Relaxed structures: P-3m1 BaMg2Bi2(0001) on F-43m CdSe(110)

5 cells of BaMg2Bi2(0001) on 4 of CdSe(110), with [1-100] along [1-10]; the film is strained by +2.6% and +0.6% in the plane and −1.0% along its normal. The learned potential PET-MAD placed the film on the substrate, for up to three pairs of terminations. DFT then relaxed up to 6 Å on each side of the interface, with the rest of the substrate held and the rest of the film rigid, and the same atoms of each slab alone.

The interface (15 Ba, 30 Bi, 44 Cd, 30 Mg and 44 Se atoms), relaxed in r2SCAN+rVV10:
163
Lattice="-8.6421 0 0 -4.3211 -12.2218 0 0 0 60.48" pbc="T T F"
Se -10.797 -10.529 7.181
Se -6.476 -10.529 7.181
Se -6.476 -4.418 7.181
Se -2.155 -4.418 7.181
Cd -8.637 -11.743 7.913
Cd -4.316 -11.743 7.913
Cd -8.637 -5.632 7.913
Cd -4.316 -5.632 7.913
Cd -10.798 -9.151 9.405
Cd -6.477 -9.151 9.405
Cd -6.477 -3.04 9.405
Cd -2.156 -3.04 9.405
Se -8.639 -7.624 9.575
Se -4.318 -7.624 9.575
Se -8.639 -1.513 9.575
Se -4.318 -1.513 9.575
Se -10.798 -10.648 11.643
Se -6.477 -10.648 11.643
Se -6.477 -4.537 11.643
Se -2.156 -4.537 11.643
Cd -8.637 -12.181 11.732
Cd -4.316 -12.181 11.732
Cd -8.637 -6.07 11.732
Cd -4.316 -6.07 11.732
Cd -10.803 -9.166 13.837
Cd -6.482 -9.166 13.837
Se -8.642 -7.639 13.837
Se -4.321 -7.639 13.837
Cd -6.482 -3.056 13.837
Cd -2.16 -3.056 13.837
Se -8.642 -1.528 13.837
Se -4.321 -1.528 13.837
Se -10.803 -10.694 15.998
Se -6.482 -10.694 15.998
Cd -8.642 -6.111 15.998
Cd -4.321 -6.111 15.998
Se -6.482 -4.583 15.998
Se -2.16 -4.583 15.998
Cd -4.321 0 15.998
Cd 0 0 15.998
Cd -10.803 -9.166 18.158
Cd -6.482 -9.166 18.158
Se -8.642 -7.639 18.158
Se -4.321 -7.639 18.158
Cd -6.482 -3.056 18.158
Cd -2.16 -3.056 18.158
Se -8.642 -1.528 18.158
Se -4.321 -1.528 18.158
Se -10.803 -10.694 20.319
Se -6.482 -10.694 20.319
Cd -8.642 -6.111 20.319
Cd -4.321 -6.111 20.319
Se -6.482 -4.583 20.319
Se -2.16 -4.583 20.319
Cd -4.321 0 20.319
Cd 0 0 20.319
Cd -10.803 -9.166 22.479
Cd -6.482 -9.166 22.479
Se -8.642 -7.639 22.479
Se -4.321 -7.639 22.479
Cd -6.482 -3.056 22.479
Cd -2.16 -3.056 22.479
Se -8.642 -1.528 22.479
Se -4.321 -1.528 22.479
Se -6.472 -10.827 24.524
Se -10.81 -10.768 24.579
Cd -8.614 -6.028 24.584
Se -2.161 -4.577 24.627
Cd -4.329 -6.103 24.659
Se -6.46 -4.522 24.655
Cd -8.624 -0.106 24.725
Cd -4.339 -0.077 24.699
Cd -6.495 -9.212 26.549
Cd -10.784 -9.068 26.594
Se -8.595 -7.654 26.657
Se -4.356 -7.678 26.789
Cd -2.04 -3.138 26.836
Cd -6.543 -2.985 26.825
Se -4.242 -1.65 26.843
Se -8.68 -1.431 27.04
Se -10.62 -10.784 28.596
Se -2.056 -4.902 28.817
Se -6.634 -4.716 28.798
Se -6.593 -10.429 28.867
Cd -4.338 -11.77 29.041
Cd -4.391 -6.114 28.957
Cd -4.167 -0.155 29.006
Cd -8.582 -6.609 29.076
Mg -6.08 -8.804 30.929
Mg -10.333 -10.627 31.096
Mg -6.164 -3.695 31.095
Mg -10.502 -5.614 31.274
Mg -1.644 -1.25 31.467
Bi -8.866 -8.16 31.72
Bi -4.563 -1.122 31.755
Bi -4.658 -6.21 31.952
Bi -4.492 -11.018 32.073
Bi -8.849 -3.514 32.337
Ba -7.429 -10.861 34.139
Ba -3.069 -8.451 34.136
Ba -7.417 -6.021 34.199
Ba -3.14 -3.581 34.206
Ba -7.339 -1.119 34.23
Bi -10.274 -10.897 36.333
Bi -5.953 -8.452 36.333
Bi -10.274 -6.008 36.333
Bi -5.953 -3.564 36.333
Bi -1.632 -1.119 36.333
Mg -4.503 -10.897 37.246
Mg -8.824 -8.453 37.246
Mg -4.503 -6.008 37.246
Mg -8.824 -3.564 37.246
Mg -4.503 -1.119 37.246
Mg -10.28 -10.898 39.27
Mg -5.959 -8.453 39.27
Mg -10.28 -6.009 39.27
Mg -5.959 -3.565 39.27
Mg -1.638 -1.12 39.27
Bi -4.512 -10.897 40.184
Bi -8.833 -8.452 40.184
Bi -4.512 -6.008 40.184
Bi -8.833 -3.564 40.184
Bi -4.512 -1.119 40.184
Ba -7.392 -10.897 42.341
Ba -3.071 -8.453 42.341
Ba -7.392 -6.008 42.341
Ba -3.071 -3.564 42.341
Ba -7.392 -1.12 42.341
Bi -10.274 -10.897 44.497
Bi -5.953 -8.452 44.497
Bi -10.274 -6.008 44.497
Bi -5.953 -3.564 44.497
Bi -1.632 -1.119 44.497
Mg -4.503 -10.897 45.411
Mg -8.824 -8.453 45.411
Mg -4.503 -6.008 45.411
Mg -8.824 -3.564 45.411
Mg -4.503 -1.119 45.411
Mg -10.28 -10.898 47.435
Mg -5.959 -8.453 47.435
Mg -10.28 -6.009 47.435
Mg -5.959 -3.565 47.435
Mg -1.638 -1.12 47.435
Bi -4.512 -10.897 48.348
Bi -8.833 -8.452 48.348
Bi -4.512 -6.008 48.348
Bi -8.833 -3.564 48.348
Bi -4.512 -1.119 48.348
Ba -7.379 -10.897 50.525
Ba -3.058 -8.452 50.525
Ba -7.379 -6.008 50.525
Ba -3.058 -3.563 50.525
Ba -7.379 -1.119 50.525
Bi -10.265 -10.902 52.792
Bi -5.944 -8.458 52.792
Bi -10.265 -6.013 52.792
Bi -5.944 -3.569 52.792
Bi -1.623 -1.125 52.792
Mg -4.492 -10.899 53.298
Mg -8.813 -8.454 53.298
Mg -4.492 -6.01 53.298
Mg -8.813 -3.566 53.298
Mg -4.492 -1.121 53.298

The strained slab of P-3m1 BaMg2Bi2(0001) alone (15 Ba, 30 Bi and 30 Mg atoms), relaxed in r2SCAN+rVV10:
75
Lattice="-8.6421 0 0 -4.3211 -12.2218 0 0 0 35.84" pbc="T T F"
Mg -10.305 -10.902 6.932
Mg -5.984 -8.458 6.932
Mg -10.305 -6.014 6.933
Mg -5.983 -3.57 6.932
Mg -1.663 -1.125 6.932
Bi -4.533 -10.902 7.473
Bi -8.854 -8.458 7.473
Bi -4.533 -6.013 7.475
Bi -8.854 -3.569 7.474
Bi -4.533 -1.125 7.472
Ba -7.411 -10.903 9.757
Ba -3.09 -8.459 9.757
Ba -7.41 -6.014 9.755
Ba -3.09 -3.57 9.758
Ba -7.411 -1.126 9.756
Bi -10.278 -10.904 11.913
Bi -5.957 -8.459 11.913
Bi -10.278 -6.015 11.913
Bi -5.957 -3.571 11.913
Bi -1.636 -1.126 11.913
Mg -4.507 -10.904 12.826
Mg -8.828 -8.459 12.826
Mg -4.507 -6.015 12.826
Mg -8.828 -3.571 12.826
Mg -4.507 -1.126 12.826
Mg -10.284 -10.905 14.85
Mg -5.963 -8.46 14.85
Mg -10.284 -6.016 14.85
Mg -5.963 -3.572 14.85
Mg -1.642 -1.127 14.85
Bi -4.516 -10.904 15.764
Bi -8.837 -8.459 15.764
Bi -4.516 -6.015 15.764
Bi -8.837 -3.571 15.764
Bi -4.516 -1.126 15.764
Ba -7.396 -10.904 17.921
Ba -3.075 -8.46 17.921
Ba -7.396 -6.015 17.921
Ba -3.075 -3.571 17.921
Ba -7.396 -1.126 17.921
Bi -10.278 -10.904 20.077
Bi -5.957 -8.459 20.077
Bi -10.278 -6.015 20.077
Bi -5.957 -3.571 20.077
Bi -1.636 -1.126 20.077
Mg -4.507 -10.904 20.991
Mg -8.828 -8.459 20.991
Mg -4.507 -6.015 20.991
Mg -8.828 -3.571 20.991
Mg -4.507 -1.126 20.991
Mg -10.284 -10.905 23.015
Mg -5.963 -8.46 23.015
Mg -10.284 -6.016 23.015
Mg -5.963 -3.572 23.015
Mg -1.642 -1.127 23.015
Bi -4.516 -10.904 23.928
Bi -8.837 -8.459 23.928
Bi -4.516 -6.015 23.928
Bi -8.837 -3.571 23.928
Bi -4.516 -1.126 23.928
Ba -7.383 -10.903 26.105
Ba -3.062 -8.459 26.105
Ba -7.383 -6.015 26.105
Ba -3.062 -3.57 26.105
Ba -7.383 -1.126 26.105
Bi -10.269 -10.909 28.372
Bi -5.948 -8.464 28.372
Bi -10.269 -6.02 28.372
Bi -5.948 -3.576 28.372
Bi -1.627 -1.131 28.372
Mg -4.496 -10.906 28.878
Mg -8.817 -8.461 28.878
Mg -4.496 -6.017 28.878
Mg -8.817 -3.572 28.878
Mg -4.496 -1.128 28.878
